Relaxed structures: amorphous Si64B24Al7Na5 oxide

A learned potential made each cell by melting and quenching, and DFT then relaxed it at 0 K.

A cell of the glass, with its volume free (Al3B9Na2O65Si23), relaxed in r2SCAN+rVV10:
102
Lattice="11.3203 0 0 0 11.3203 0 0 0 11.3203" pbc="T T T"
Si 10.039 3.22 0.002
O 10.591 1.717 0.142
O 9.774 10.542 0.085
B 7.176 3.304 0.236
O 1.065 11.205 0.318
B 2.124 0.754 0.373
O 8.518 3.269 0.476
O 5.085 9.355 0.649
Si 10.846 0.226 0.712
O 6.385 4.088 0.989
O 10.9 4.164 1.029
Si 1.173 4.429 1.245
O 2.864 0.888 1.525
Na 10.257 6.685 1.885
O 1.964 3.282 2.012
O 7.96 6.268 2.062
O 1.178 5.759 2.231
Si 5.448 9.321 2.225
O 10.706 0.114 2.305
Al 7.016 4.833 2.471
B 7.684 7.513 2.51
O 6.439 8.063 2.458
O 6.214 10.74 2.505
Si 2.516 1.946 2.716
O 3.429 5.517 3.006
B 2.199 6.114 3.059
O 8.744 8.236 3.098
O 4.147 9.117 3.123
O 7.927 1.379 3.274
O 7.96 3.756 3.416
O 1.34 10.031 3.52
Si 0.407 0.02 3.563
O 1.284 1.388 3.594
O 3.82 2.197 3.637
O 5.762 5.421 3.563
Si 6.979 0.156 3.732
B 4.524 5.759 3.789
B 8.179 2.566 3.973
O 1.943 7.047 4.032
Al 2.954 9.867 4.086
O 7.774 10.312 4.513
Si 8.351 8.805 4.606
O 5.886 0.831 4.712
O 10.797 0.033 4.868
Si 4.342 1.244 4.877
O 3.392 11.288 4.927
O 4.31 6.467 5.069
O 8.722 2.46 5.243
O 7.302 7.744 5.173
Si 2.783 7.1 5.406
O 9.706 8.982 5.504
O 3.041 8.722 5.627
Al 6.116 6.756 5.917
Si 10.363 10.374 6.046
O 4.289 2.132 6.217
O 6.67 5.219 6.387
B 8.655 2.895 6.519
O 1.954 6.408 6.559
B 3.372 9.29 6.914
O 9.326 11.233 6.938
O 0.329 10.015 6.954
B 6.499 4.111 7.096
O 4.497 9.988 7.081
O 7.445 3.122 7.154
O 9.805 3.025 7.256
O 5.555 7.682 7.263
O 7.039 10.022 7.404
Si 4.52 2.482 7.758
O 0.445 4.632 7.798
Si 5.725 9.174 7.804
O 5.325 3.897 7.856
O 2.496 9.006 7.896
Si 1.262 6.002 7.989
Si 8.295 10.789 8.069
Si 1.284 10.041 8.24
O 3.054 2.641 8.418
Si 10.855 3.429 8.388
O 1.994 0.143 8.461
O 0.178 7.096 8.543
O 5.325 1.345 8.592
O 0.496 2.185 8.758
O 7.885 0.791 8.908
O 2.495 5.934 9.008
O 9.027 9.707 9.026
Si 1.971 1.64 9.071
O 5.571 9.172 9.406
O 0.556 9.474 9.554
Si 6.52 1.226 9.676
O 10.154 3.811 9.814
Si 0.202 7.936 9.943
Na 5.146 4.804 10.423
O 6.632 2.636 10.465
O 2.406 1.562 10.635
Si 2.516 6.18 10.642
Si 9.099 9.339 10.592
O 6.21 0.039 10.724
O 10.068 8.012 10.719
Si 6.109 9.739 10.807
O 1.286 7.281 10.933
O 7.594 9.096 11.135
O 1.827 4.748 11.15
O 3.921 6.429 11.23

A cell of the glass, with its volume free (Al2B8Na2O62Si23), relaxed in r2SCAN+rVV10:
97
Lattice="11.3779 0 0 0 11.3779 0 0 0 11.3779" pbc="T T T"
O 8.828 5.202 0.019
O 6.225 0.542 0.056
O 4.618 8.249 0.389
O 4.345 3.194 0.65
Si 10.257 5.641 0.644
B 9.349 8.289 0.64
Na 0.868 8.93 0.588
O 8.849 0.327 0.69
Si 7.565 1.305 0.703
O 2.3 1.924 0.76
O 10.266 7.281 0.763
B 1.739 0.775 1.076
B 3.674 2.108 1.055
O 8.164 8.291 1.285
O 1.234 11.072 1.339
Si 5.626 0.299 1.59
O 4.207 1.069 1.764
Si 4.936 8.59 1.898
O 10.499 4.978 2.075
O 5.427 10.154 2.068
O 6.891 1.184 2.225
O 6.048 7.578 2.515
Si 7.652 7.477 2.618
O 8.215 5.988 2.716
O 3.573 8.306 2.764
Si 9.575 5.329 3.423
O 8.195 8.238 3.915
O 9.017 3.875 3.97
Si 3.47 7.951 4.335
O 10.318 6.154 4.513
O 8.585 10.67 4.539
O 2.558 3.896 4.63
O 3.326 6.358 4.64
O 5.258 4.267 4.651
O 9.551 1.43 4.756
O 0.02 3.173 4.849
B 8.479 0.613 4.87
O 2.24 8.825 4.922
O 4.858 8.368 5.019
Si 9.803 3.005 5.059
Si 3.771 4.877 5.077
Si 8.348 9.191 5.158
O 7.301 1.163 5.322
Si 1.415 3.283 5.601
O 5.168 10.892 5.601
O 0.24 10.279 5.993
O 1.873 1.839 6.145
O 7.065 9.124 6.127
Si 5.484 9.37 6.094
Si 6.022 0.739 6.215
Si 5.48 3.68 6.201
O 9.561 8.793 6.187
O 5.146 2.092 6.307
Si 1.679 9.537 6.26
Na 11.306 6.533 6.381
O 9.419 3.461 6.6
O 4.15 4.573 6.695
O 1.216 4.354 6.82
O 2.625 10.758 6.8
Si 10.307 10.032 6.922
O 6.869 3.927 6.966
O 9.224 11.239 7.109
Si 2.178 0.837 7.362
O 1.516 8.36 7.358
O 4.832 9.038 7.518
O 6.583 0.126 7.627
Si 8.233 3.41 7.705
Si 8.088 0.335 8.188
B 1.453 4.43 8.169
O 0.84 0.647 8.268
O 3.318 1.486 8.324
O 8.205 1.923 8.322
O 10.804 9.759 8.442
B 4.825 8.191 8.566
O 0.873 5.514 8.751
B 3.323 2.748 8.851
O 2.191 3.531 8.864
O 8.406 4.255 9.078
Al 1.885 8.387 9.068
O 5.793 7.52 9.214
O 3.571 7.958 9.216
Si 0.383 10.832 9.261
O 4.46 3.195 9.454
O 8.342 10.957 9.59
O 1.592 9.95 9.825
B 0.703 6.04 10.028
O 1.092 7.319 10.211
O 10.821 0.144 10.378
Al 4.594 7.13 10.483
Si 7.904 4.138 10.632
Si 4.759 4.14 10.749
O 6.337 4.502 10.749
O 4.005 5.543 10.785
Si 9.405 10.87 10.818
O 0.066 5.284 10.973
O 9.754 9.35 11.25
O 8.012 2.672 11.36

A cell of the glass, with its volume free (Al3B9Na2O65Si23), relaxed in r2SCAN+rVV10:
102
Lattice="11.4219 0 0 0 11.4219 0 0 0 11.4219" pbc="T T T"
O 5.486 2.005 0.046
O 10.451 2.268 0.046
O 0.898 8.211 0.021
O 1.72 5.662 0.207
Si 0.45 6.682 0.249
O 1.852 1.44 0.456
B 7.731 3.403 0.57
O 6.785 4.389 0.813
O 9.042 5.941 0.917
B 2.438 1.14 1.624
Si 5.224 1.692 1.6
O 8.291 2.785 1.644
Al 9.886 2.14 1.678
O 11.255 6.36 1.727
O 3.735 1.093 1.89
B 9.988 5.813 1.893
O 6.234 0.514 2.015
Si 6.015 4.503 2.236
O 5.079 5.837 2.273
O 10.2 0.509 2.386
O 5.212 3.086 2.407
O 1.61 0.798 2.731
O 4.613 9.986 2.847
O 11.16 2.701 2.934
O 9.761 5.081 3.01
Si 6.051 10.76 3.116
O 7.228 9.717 3.169
Si 11.357 1.14 3.264
Na 0.805 4.752 3.378
O 6.878 4.657 3.598
O 3.576 7.676 3.619
Si 4.811 6.592 3.712
O 8.885 7.345 3.734
Si 3.669 9.238 3.933
O 2.154 9.89 3.862
Si 1.921 0.005 4.241
Al 7.561 8.358 4.203
Si 9.574 6.05 4.34
O 6.083 7.362 4.311
O 5.786 0.17 4.52
O 4.148 5.394 4.593
O 0.419 0.462 4.68
O 3.144 0.648 5.049
O 11.034 6.193 4.964
Si 7.256 4.397 5.123
O 7.439 2.805 5.333
O 8.607 5.269 5.43
O 4.2 9.727 5.423
O 2.008 4.837 5.489
Si 4.554 11.332 5.526
B 3.324 5.099 5.649
O 8.196 9.039 5.684
Al 0.673 5.719 6.249
B 8.19 2.195 6.295
O 6.249 4.844 6.302
O 9.485 2.602 6.436
O 1.453 7.174 6.82
O 3.929 5.098 6.913
O 4.962 0.528 6.95
O 7.634 1.241 7.091
B 5.278 5.319 7.117
O 11.022 4.696 7.239
Si 8.117 9.387 7.201
O 0.456 2.178 7.294
Si 10.6 3.155 7.473
O 6.772 10.234 7.568
Si 6.413 0.371 7.686
Na 8.847 5.86 7.754
O 9.343 10.197 7.943
O 2.667 2.587 7.99
O 7.964 7.988 8.073
B 1.451 1.997 8.191
O 5.665 6.032 8.221
Si 2.06 7.556 8.23
O 3.68 7.828 8.354
B 3.406 3.209 8.947
O 1.284 8.83 8.872
O 9.962 3.034 8.956
O 4.749 2.953 9.078
O 6.214 0.776 9.235
O 1.756 6.26 9.18
Si 4.837 7.047 9.199
O 1.214 1.21 9.295
Si 9.355 10.502 9.555
Si 7.568 8.123 9.659
O 5.963 8.02 9.845
O 9.107 0.647 9.854
O 2.76 3.94 9.916
Si 5.074 1.625 9.969
O 3.7 0.765 10.076
Si 9.418 2.214 10.245
O 8.177 9.531 10.196
O 10.746 9.996 10.203
Si 2.633 5.495 10.295
O 8.29 6.814 10.293
Si 0.802 9.378 10.309
O 4.088 6.206 10.381
Si 2.149 0.64 10.48
O 10.617 6.43 10.628
O 8.071 3.067 10.688
O 1.822 10.527 10.799
B 9.315 6.403 11.083

A cell of the glass, with its volume free (Al2B9NaO65Si24), relaxed in r2SCAN+rVV10:
101
Lattice="11.3647 0 0 0 11.3647 0 0 0 11.3647" pbc="T T T"
Al 9.912 6.515 0.07
O 8.743 5.367 0.393
O 4.653 9.543 0.437
O 1.421 0.173 0.46
Al 6.315 2.501 0.551
O 10.188 0.71 0.692
Si 6.12 9.358 1.128
O 11.063 9.669 1.099
O 2.78 2.328 1.16
O 7.766 3.097 1.318
Si 0.071 11.217 1.29
O 10.454 7.419 1.377
Si 8.228 4.56 1.694
O 6.384 7.881 1.693
B 11.21 8.47 1.725
O 5.496 1.566 1.777
O 6.965 5.375 2.361
O 6.216 10.395 2.352
Si 2.278 3.009 2.523
O 2.59 4.596 2.563
O 4.508 6.38 2.599
O 0.685 2.794 2.73
Si 6.1 6.678 2.699
O 0.8 8.352 2.72
O 9.442 4.559 2.791
O 0.301 0.201 2.877
Si 5.95 0.534 2.889
Si 3.397 5.641 3.485
Si 11.311 1.626 3.577
O 9.715 1.804 3.587
O 7.288 0.979 3.652
O 2.992 2.355 3.815
O 11.103 6.247 3.957
Si 0.867 7.354 3.978
O 4.823 0.496 4.092
O 2.367 6.737 4.122
Si 9.948 5.145 4.192
O 6.452 7.096 4.236
Si 8.507 1.368 4.562
Si 4.107 1.758 4.784
O 4.109 4.978 4.777
O 9.949 9.278 4.753
O 8.699 5.808 4.956
O 0.445 1.699 5.132
O 10.648 4.042 5.13
O 5.124 2.904 5.308
B 5.191 4.272 5.256
O 0.772 8.278 5.35
Si 7.217 6.239 5.386
O 9.002 0.099 5.471
B 11.134 9.171 5.515
B 9.863 10.458 5.533
O 8.128 2.55 5.603
O 6.296 4.924 5.711
Na 3.129 8.006 6.025
O 3.366 1.132 6.13
Si 11.322 2.93 6.083
O 11.015 10.289 6.34
B 3.154 11.26 6.447
O 7.36 7.19 6.679
O 2.988 10.082 6.733
O 1.228 3.564 6.857
Si 8.61 2.771 7.142
O 10.216 2.453 7.162
O 8.418 4.309 7.636
O 0.46 5.952 7.714
O 9.802 7.707 7.718
Si 8.208 7.444 8.029
O 7.779 1.812 8.11
Si 1.254 4.591 8.106
O 3.522 7.443 8.171
O 2.81 4.881 8.456
Si 11.136 7.2 8.517
O 0.944 8.348 8.602
B 7.741 4.868 8.694
O 7.522 8.654 8.807
O 8.03 6.168 9.011
Si 3.561 6.107 9.198
Si 2.439 8.217 9.21
O 0.493 3.979 9.397
O 6.82 4.179 9.405
O 8.181 11.024 9.393
O 5.544 10.292 9.461
Si 7.96 1.251 9.624
O 4.989 5.647 9.708
Si 7.11 9.888 9.743
O 2.975 9.611 9.767
O 10.707 6.78 9.99
O 1.9 2.184 10.075
O 9.331 1.934 10.183
B 0.763 2.94 10.224
B 5.722 4.542 10.176
O 2.573 6.924 10.258
Si 4.252 10.352 10.448
O 6.736 1.451 10.602
O 3.783 0.502 10.777
B 10.218 1.769 11.185
Si 2.481 1.288 11.317
O 11.28 2.647 11.261
O 5.384 3.858 11.263
O 7.231 9.537 11.327

A cell of the glass, with its volume free (Al3B9Na2O65Si23), relaxed in r2SCAN+rVV10:
102
Lattice="11.2697 0 0 0 11.2697 0 0 0 11.2697" pbc="T T T"
O 6.514 2.65 0.21
O 8.321 0.503 0.366
B 3.295 2.637 0.365
B 3.418 7.545 0.389
O 0.102 1.766 0.479
O 2.855 6.353 0.687
O 4.147 1.634 0.802
O 10.67 4.779 0.795
O 3.466 3.895 0.864
O 8.566 6.289 0.955
O 4.418 8.134 1.162
Na 4.447 10.479 1.274
Si 5.626 2.08 1.377
O 7.43 9.62 1.684
Si 7.654 11.232 1.709
Si 3.326 5.219 1.783
Si 9.558 5.328 1.843
O 6.189 0.638 1.948
Si 0.172 1.591 2.07
O 1.77 1.576 2.447
O 10.869 0.133 2.492
O 4.681 5.913 2.458
Si 5.08 7.481 2.538
O 8.734 4.11 2.553
B 7.63 8.599 2.583
O 5.438 3.047 2.674
O 6.675 7.625 2.677
O 10.585 2.664 2.916
O 8.548 0.304 3.019
O 2.341 4.966 3.007
O 10.228 6.151 3.038
O 2.839 10.375 3.005
B 9.332 3.123 3.293
O 8.747 8.514 3.342
B 9.806 11.128 3.302
Si 2.569 0.665 3.517
O 2.049 7.715 3.517
O 4.482 8.436 3.738
O 4.012 1.269 3.929
Si 2.936 8.973 3.919
Si 5.14 2.432 4.144
B 9.743 8.977 4.169
Al 2.035 6.129 4.263
O 8.755 2.665 4.425
O 10.001 10.3 4.365
Si 10.478 6.478 4.602
O 6.513 1.832 4.728
O 1.605 0.558 4.809
O 10.582 8.102 4.764
O 0.555 5.801 5.084
B 7.755 2.202 5.208
O 4.595 3.549 5.175
O 2.522 9.438 5.431
O 2.058 3.366 5.599
O 3.239 5.846 5.621
O 9.222 6.098 5.571
Si 3.399 4.211 6.014
Si 1.971 10.847 6.034
B 0.871 3.134 6.113
O 7.879 8.381 6.063
O 5.549 9.871 6.401
O 8.001 2.035 6.544
O 11.071 2.829 6.603
Si 8.679 7.076 6.721
O 3.292 0.218 6.75
Si 7.021 9.407 6.968
O 0.705 10.829 7.012
Si 4.734 11.027 7.229
O 7.833 10.763 7.29
O 5.698 1.019 7.45
Al 3.549 6.217 7.516
Si 7.341 1.038 7.616
O 3.534 4.446 7.587
O 7.577 6.277 7.587
O 9.843 7.663 7.707
O 2.447 7.403 8.077
O 5.04 6.696 8.215
O 6.807 8.641 8.414
Si 6.528 7 8.599
Si 0.534 10.769 8.623
O 4.442 10.316 8.705
O 10.434 9.931 8.984
O 7.706 1.291 9.126
Si 10.313 8.288 9.123
O 1.776 9.852 9.108
O 0.564 0.956 9.297
Si 1.953 8.244 9.333
O 0.443 7.719 9.688
O 0.249 3.591 9.849
B 5.166 10.24 9.756
O 9.544 5.562 9.856
Na 8.152 10.217 9.976
O 7.001 6.605 10.109
O 9.149 8.074 10.255
Si 0.833 2.161 10.353
Si 10.217 4.245 10.574
Si 8.541 6.586 10.634
O 3.007 8.257 10.576
Al 7.908 1.961 10.707
O 2.409 2.301 10.66
O 9.096 3.154 10.708
O 5.852 10.271 10.774

A cell of the glass, with its volume free (Al2B8Na2O62Si23), relaxed in r2SCAN+rVV10:
97
Lattice="11.0612 0 0 0 11.0612 0 0 0 11.0612" pbc="T T T"
Si 11.055 9.504 0.098
O 9.837 3.747 0.167
O 6.19 7.338 0.329
Si 8.804 2.545 0.35
O 5.139 4.63 0.587
Si 4.036 1.04 0.713
O 7.31 3.106 0.673
O 0.396 8.11 0.788
O 7.108 9.757 0.758
O 10.032 10.209 1.124
Si 1.189 6.796 1.21
O 5.413 0.607 1.469
Si 6.464 4.214 1.451
B 6.365 6.713 1.527
O 9.237 1.576 1.562
O 0.129 5.638 1.565
O 7.216 5.64 1.628
O 2.899 1.219 1.842
O 0.961 3.061 1.803
Si 6.053 10.247 1.899
O 4.795 9.216 1.986
Si 9.972 0.323 2.24
Si 0.137 4.309 2.486
O 2.089 7.131 2.514
Si 1.583 1.769 2.569
O 5.658 7.08 2.645
O 0.44 0.639 2.668
B 4.821 8.142 2.833
O 5.964 3.599 2.854
O 9.783 3.989 3.145
O 6.774 10.114 3.334
O 9.177 10.994 3.595
O 1.126 4.625 3.79
O 3.995 8.142 3.921
Si 2.459 7.663 3.98
O 1.995 2.175 4.116
Si 5.803 4.119 4.365
O 1.453 8.89 4.418
O 4.343 4.795 4.55
Si 7.868 10.578 4.453
O 6.905 5.256 4.651
Si 1.339 3.449 4.906
Al 9.528 3.752 4.854
O 8.226 2.676 5.001
B 7.098 2.035 5.222
O 2.377 6.563 5.168
O 7.05 0.667 5.268
O 5.877 2.766 5.317
O 8.344 9.482 5.534
B 1.648 9.707 5.473
O 11.001 3.122 5.604
Si 3.321 5.33 5.656
O 0.833 10.839 5.664
O 9.234 5.203 5.845
O 2.352 4.076 6.03
Si 7.711 5.726 5.978
O 7.646 7.33 6.13
B 1.389 0.7 6.413
B 8.431 8.42 6.392
O 2.659 9.518 6.357
Na 4.265 2.083 7.008
O 4.065 5.82 6.999
O 2.071 1.438 7.116
O 6.88 5.02 7.179
Na 0.095 5.402 7.161
O 9.302 8.411 7.464
O 4.695 10.529 7.673
B 3.443 6.744 7.804
Si 3.439 9.475 7.771
O 7.429 2.476 7.873
O 4.003 7.975 7.909
O 7.475 10.834 8.209
Si 7.167 4.025 8.406
O 2.246 6.437 8.411
Si 5.916 10.587 8.754
Si 7.507 1.268 8.95
O 2.431 9.839 8.976
Si 9.483 8.069 9.058
O 5.758 3.86 9.219
O 8.461 4.495 9.173
O 0.611 4.63 9.392
O 10.069 6.61 9.352
O 5.959 0.978 9.525
O 5.735 9.27 9.648
O 3.284 4.431 9.669
Si 1.987 5.394 9.669
O 10.437 9.229 9.693
O 8.074 8.218 9.823
Al 9.985 4.913 9.915
O 8.601 1.569 10.084
B 2.444 10.412 10.227
Si 4.603 3.825 10.355
Si 6.812 8.631 10.682
O 3.6 10.958 10.696
O 4.187 2.382 10.922
O 2.089 6.267 11.041
O 1.318 10.432 10.989
